Relaxed surfaces of ScHgHf2N2 (P63/mmc)

Miller indices refer to the conventional cell with roughly a = 3.2 Å, c = 19.6 Å. A slab's termination, or an adsorbate's site, needn't be the most stable one. Unless it was free, the lattice is the bulk crystal's, which may come from another functional.

A (10-10) slab (16 Hf, 8 Hg, 16 N and 8 Sc atoms), relaxed in r2SCAN with the first 24 atoms held:
48
Lattice="3.253 0 0 0 19.4259 0 0 0 29.0858" pbc="T T F"
N 1.626 1.349 12.195
N 1.626 8.364 12.195
Hf 1.626 12.189 12.195
Hf 1.626 16.95 12.195
Sc 0 0 13.134
Hg 0 4.856 13.134
Sc 0 9.713 13.134
Hg 0 14.569 13.134
Hf 1.626 2.476 14.073
Hf 1.626 7.237 14.073
N 1.626 11.062 14.073
N 1.626 18.076 14.073
N 0 1.349 15.012
N 0 8.364 15.012
Hf 0 12.189 15.012
Hf 0 16.95 15.012
Sc 1.626 0 15.952
Hg 1.626 4.856 15.952
Sc 1.626 9.713 15.952
Hg 1.626 14.569 15.952
Hf 0 2.476 16.891
Hf 0 7.237 16.891
N 0 11.062 16.891
N 0 18.076 16.891
Hg 0 4.856 7.536
Hf 1.626 2.441 8.588
Hf 1.626 7.272 8.588
N 0 1.3 9.343
N 0 8.413 9.343
Sc 1.626 0.026 10.444
Hg 1.626 4.856 10.35
Sc 1.626 9.687 10.444
Hf 0 2.513 11.292
Hf 0 7.2 11.292
N 0 11.103 11.295
N 0 18.035 11.295
N 1.626 1.391 17.791
N 1.626 8.322 17.791
Hf 1.626 12.226 17.794
Hf 1.626 16.913 17.794
Sc 0 9.739 18.642
Sc 0 19.4 18.642
Hg 0 14.569 18.735
N 1.626 11.013 19.742
N 1.626 18.126 19.742
Hf 0 12.154 20.498
Hf 0 16.985 20.498
Hg 1.626 14.569 21.55

A (0001) slab (4 Hf, 2 Hg, 4 N and 2 Sc atoms), relaxed in r2SCAN with the first 5 atoms held:
12
Lattice="3.253 0 0 -1.6265 2.8172 0 0 0 32.045" pbc="T T F"
Hf 1.626 0.939 12.451
Hg 0 0 14.832
Hf 1.626 0.939 17.213
N 0 1.878 18.339
Sc 0 0 19.689
Hf 0 1.878 7.48
N 1.626 0.939 8.64
Sc 0 0 9.961
N 0 1.878 11.332
N 1.626 0.939 21.031
Hf 0 1.878 22.181
Hg 0 0 24.506

A (10-12) slab (16 Hf, 8 Hg, 16 N and 8 Sc atoms), relaxed in r2SCAN:
48
Lattice="3.253 0 0 0 20.2265 0 0 0 28.1037" pbc="T T F"
Hf 1.626 6.475 7.785
Hg 1.626 3.649 8.494
N 0 7.417 8.684
Hf 0 1.266 9.103
N 1.626 20.173 9.474
Sc 1.626 8.311 10.083
Sc 0 18.695 10.161
Hf 0 5.709 10.281
N 1.626 17.105 10.579
Hf 0 15.829 11.109
N 0 9.416 11.235
Hg 1.626 13.279 11.263
Hg 0 3.048 11.495
N 1.626 6.634 11.498
Hf 1.626 0.568 11.702
N 0 19.383 12.23
Hf 1.626 10.335 12.268
Sc 0 7.659 12.7
Sc 1.626 17.913 12.759
Hf 1.626 5.048 13.014
N 0 16.328 13.174
Hf 1.626 14.937 13.805
N 1.626 8.833 13.886
Hg 0 12.4 13.858
Hg 1.626 2.333 14.246
N 0 5.901 14.218
Hf 0 20.023 14.299
N 1.626 18.632 14.93
Hf 0 9.685 15.09
Sc 0 17.047 15.345
Sc 1.626 7.074 15.403
Hf 0 4.398 15.836
N 1.626 15.577 15.874
Hf 0 14.166 16.402
N 0 8.099 16.606
Hg 1.626 11.685 16.609
Hg 0 1.455 16.841
N 1.626 5.317 16.869
Hf 1.626 19.131 16.995
N 0 17.855 17.525
Hf 1.626 9.024 17.823
Sc 1.626 16.265 17.942
Sc 0 6.422 18.02
N 0 14.787 18.629
Hf 1.626 13.467 19.001
N 1.626 7.317 19.419
Hg 0 11.084 19.609
Hf 0 8.258 20.319

A (10-11) slab (16 Hf, 8 Hg, 16 N and 8 Sc atoms), relaxed in r2SCAN with the first 24 atoms held:
48
Lattice="3.253 0 0 1.6265 19.6291 0 0 0 29.063" pbc="T T F"
N 3.253 10.409 12.108
Sc 1.626 18.821 12.379
N 1.626 7.603 12.65
Hg 3.253 3.998 13.076
N 3.253 17.35 13.115
Hf 1.626 11.388 13.199
Hf 1.626 1.506 13.664
Sc 3.253 8.804 13.773
Hf 1.626 16.101 13.882
Hf 1.626 6.219 14.347
N 3.253 0.257 14.431
Hg 3.253 13.61 14.47
N 1.626 10.004 14.896
Sc 3.253 18.416 15.167
N 3.253 7.199 15.438
Hg 1.626 3.593 15.864
N 1.626 16.946 15.903
Hf 3.253 10.984 15.987
Hf 3.253 1.102 16.452
Sc 1.626 8.399 16.561
Hf 3.253 15.697 16.67
Hf 3.253 5.815 17.135
N 3.253 19.482 17.219
Hg 1.626 13.206 17.258
Hg 3.253 4.799 7.544
Hf 1.626 2.275 8.243
N 3.253 1.029 8.816
Hf 1.626 7.029 8.922
Sc 3.253 19.249 9.707
N 3.253 8.039 9.829
Hg 1.626 4.388 10.337
N 1.626 17.742 10.354
Hf 3.253 1.927 10.929
Sc 1.626 9.179 11.101
Hf 3.253 16.558 11.095
Hf 3.253 6.576 11.591
N 1.626 0.614 11.658
Hg 1.626 14.09 11.682
N 3.253 9.555 17.64
Sc 1.626 18.007 17.848
N 1.626 6.754 18.174
Hf 1.626 10.63 18.744
N 3.253 16.592 18.778
Sc 3.253 8.021 19.206
Hf 1.626 15.342 19.324
Hg 3.253 12.974 20.225
N 1.626 9.085 20.494
Hf 3.253 10.158 21.256

A (20-21) slab (32 Hf, 16 Hg, 32 N and 16 Sc atoms), relaxed in r2SCAN with the first 54 atoms held:
96
Lattice="3.253 0 0 1.6265 38.9539 0 0 0 30.0475" pbc="T T F"
N 1.626 1.006 11.929
Sc 1.626 28.859 12.066
N 3.253 17.758 12.202
N 1.626 8.002 12.437
Hg 1.626 33.703 12.417
Hf 3.253 21.572 12.479
Hf 1.626 11.817 12.713
Hf 3.253 26.322 12.823
Sc 1.626 38.546 12.768
Hg 3.253 4.436 13.12
Hf 1.626 16.566 13.058
N 3.253 30.137 13.1
N 1.626 20.381 13.334
Sc 3.253 9.28 13.471
N 3.253 37.133 13.607
Hg 3.253 14.124 13.822
N 1.626 27.377 13.842
Hf 1.626 1.994 13.884
Hf 1.626 31.192 14.118
Hf 1.626 6.743 14.228
Sc 3.253 18.968 14.173
N 1.626 10.558 14.505
Hg 3.253 23.811 14.524
Hf 1.626 35.942 14.463
N 3.253 0.803 14.739
Sc 3.253 28.655 14.876
N 1.626 17.554 15.012
N 3.253 7.798 15.246
Hg 3.253 33.499 15.227
Hf 1.626 21.369 15.289
Hf 3.253 11.613 15.523
Hf 1.626 26.118 15.633
Sc 3.253 38.343 15.578
Hg 1.626 4.233 15.929
Hf 3.253 16.363 15.867
N 1.626 29.933 15.91
N 3.253 20.178 16.144
Sc 1.626 9.076 16.281
N 1.626 36.929 16.417
Hg 1.626 13.92 16.632
Hf 3.253 1.79 16.694
N 3.253 27.173 16.651
Hf 3.253 30.988 16.928
Hf 3.253 6.539 17.038
Sc 1.626 18.764 16.983
N 3.253 10.354 17.315
Hg 1.626 23.608 17.334
Hf 3.253 35.738 17.272
N 1.626 0.599 17.549
Sc 1.626 28.451 17.685
N 3.253 17.35 17.822
Hg 1.626 33.295 18.037
N 1.626 7.595 18.056
Hf 3.253 21.165 18.099
Hg 3.253 4.855 7.531
Hf 1.626 2.376 8.408
Hf 1.626 7.18 8.758
Hg 3.253 24.198 8.927
N 3.253 1.18 9.078
N 3.253 8.262 9.595
Hf 1.626 21.72 9.793
Hf 1.626 26.522 10.13
Sc 3.253 38.791 10.075
Hg 1.626 4.644 10.343
N 3.253 20.531 10.453
Sc 1.626 9.449 10.785
N 1.626 37.326 10.832
N 3.253 27.637 10.933
Hf 3.253 2.238 11.115
Hf 3.253 6.909 11.451
Sc 1.626 19.173 11.477
N 3.253 10.801 11.737
Hf 3.253 36.19 11.655
Hg 1.626 24.008 11.758
Hf 1.626 11.455 18.298
Sc 1.626 38.127 18.281
Hf 3.253 25.933 18.419
Hf 1.626 16.126 18.64
N 3.253 29.683 18.68
N 1.626 20.018 18.918
Sc 3.253 8.91 18.972
N 3.253 36.781 19.31
Hg 3.253 13.723 19.409
N 1.626 26.934 19.404
Sc 3.253 18.544 19.665
Hf 1.626 30.832 19.701
Hf 1.626 35.572 19.943
N 1.626 10.121 20.164
Sc 3.253 28.262 20.347
N 1.626 17.196 20.67
Hf 3.253 11.196 20.996
Hg 3.253 33.275 21.014
Hf 3.253 16.005 21.343
N 1.626 29.417 21.56
Hg 1.626 13.526 22.221
Hf 3.253 30.54 22.243

A (20-23) slab (32 Hf, 16 Hg, 32 N and 16 Sc atoms), relaxed in r2SCAN with the first 51 atoms held:
96
Lattice="3.253 0 0 1.6265 39.7605 0 0 0 29.4048" pbc="T T F"
Hf 3.253 16.164 11.906
Hf 1.626 21.201 12.041
Sc 1.626 38.563 11.973
Hg 1.626 13.638 12.317
Hf 1.626 31.092 12.27
N 3.253 10.011 12.49
N 3.253 37.045 12.604
N 3.253 19.901 12.719
Sc 3.253 28.473 12.661
N 1.626 7.174 12.833
Hg 3.253 3.548 13.006
Hf 1.626 25.854 13.053
Sc 1.626 18.383 13.35
Hf 1.626 35.745 13.282
Hf 1.626 1.022 13.417
Hf 1.626 10.912 13.646
Hg 3.253 33.219 13.694
N 1.626 29.592 13.866
Sc 3.253 8.293 14.038
N 3.253 16.865 13.98
N 1.626 39.482 14.095
N 3.253 26.755 14.21
Hf 1.626 5.675 14.429
Hg 1.626 23.129 14.382
Hf 1.626 15.565 14.659
Sc 3.253 37.964 14.726
Hf 3.253 20.603 14.793
Hf 3.253 30.493 15.023
Hg 3.253 13.039 15.07
N 1.626 9.412 15.242
Sc 1.626 27.874 15.414
N 1.626 36.446 15.357
N 1.626 19.303 15.472
N 3.253 6.576 15.586
Hg 1.626 2.949 15.758
Hf 3.253 25.256 15.806
Hf 3.253 35.146 16.035
Sc 3.253 17.784 16.102
Hf 3.253 0.423 16.17
Hf 3.253 10.313 16.399
Hg 1.626 32.62 16.447
N 3.253 28.993 16.619
N 1.626 16.266 16.733
Sc 1.626 7.695 16.791
N 3.253 38.883 16.848
N 1.626 26.156 16.963
Hg 3.253 22.53 17.135
Hf 3.253 5.076 17.182
Hf 3.253 14.966 17.411
Hf 1.626 20.004 17.546
Sc 1.626 37.365 17.479
Hg 3.253 4.735 7.542
Hf 1.626 27.035 7.859
Hf 1.626 2.166 8.063
N 3.253 0.886 8.55
Hg 1.626 24.155 8.693
N 3.253 28.052 8.69
Hf 1.626 6.866 9.073
Sc 3.253 39.176 9.341
Hf 3.253 21.737 9.428
N 1.626 20.435 9.885
N 1.626 37.626 9.878
N 3.253 7.807 10.049
Sc 1.626 29.03 10.057
Hg 1.626 4.131 10.295
Hf 3.253 26.388 10.328
Hf 3.253 36.393 10.535
Hf 3.253 1.633 10.72
Sc 3.253 18.983 10.707
Hg 1.626 33.881 10.948
N 3.253 30.152 11.203
N 1.626 17.412 11.266
N 1.626 0.272 11.355
Sc 1.626 8.857 11.4
N 1.626 27.393 11.502
Hf 3.253 6.224 11.705
Hg 3.253 23.733 11.654
Hg 1.626 12.431 17.805
Hf 1.626 29.967 17.771
N 3.253 8.771 17.948
Sc 3.253 27.299 18.039
N 3.253 18.756 18.186
N 3.253 35.889 18.233
N 1.626 5.94 18.285
Sc 1.626 17.185 18.745
Hf 1.626 34.581 18.665
Hf 1.626 9.766 19.123
Sc 3.253 7.132 19.402
N 1.626 28.306 19.413
Hg 3.253 32.179 19.424
N 3.253 15.732 19.568
Hf 1.626 14.429 20.023
Hf 3.253 29.304 20.25
N 1.626 8.104 20.761
Hg 3.253 12.005 20.755
Hf 3.253 9.125 21.595
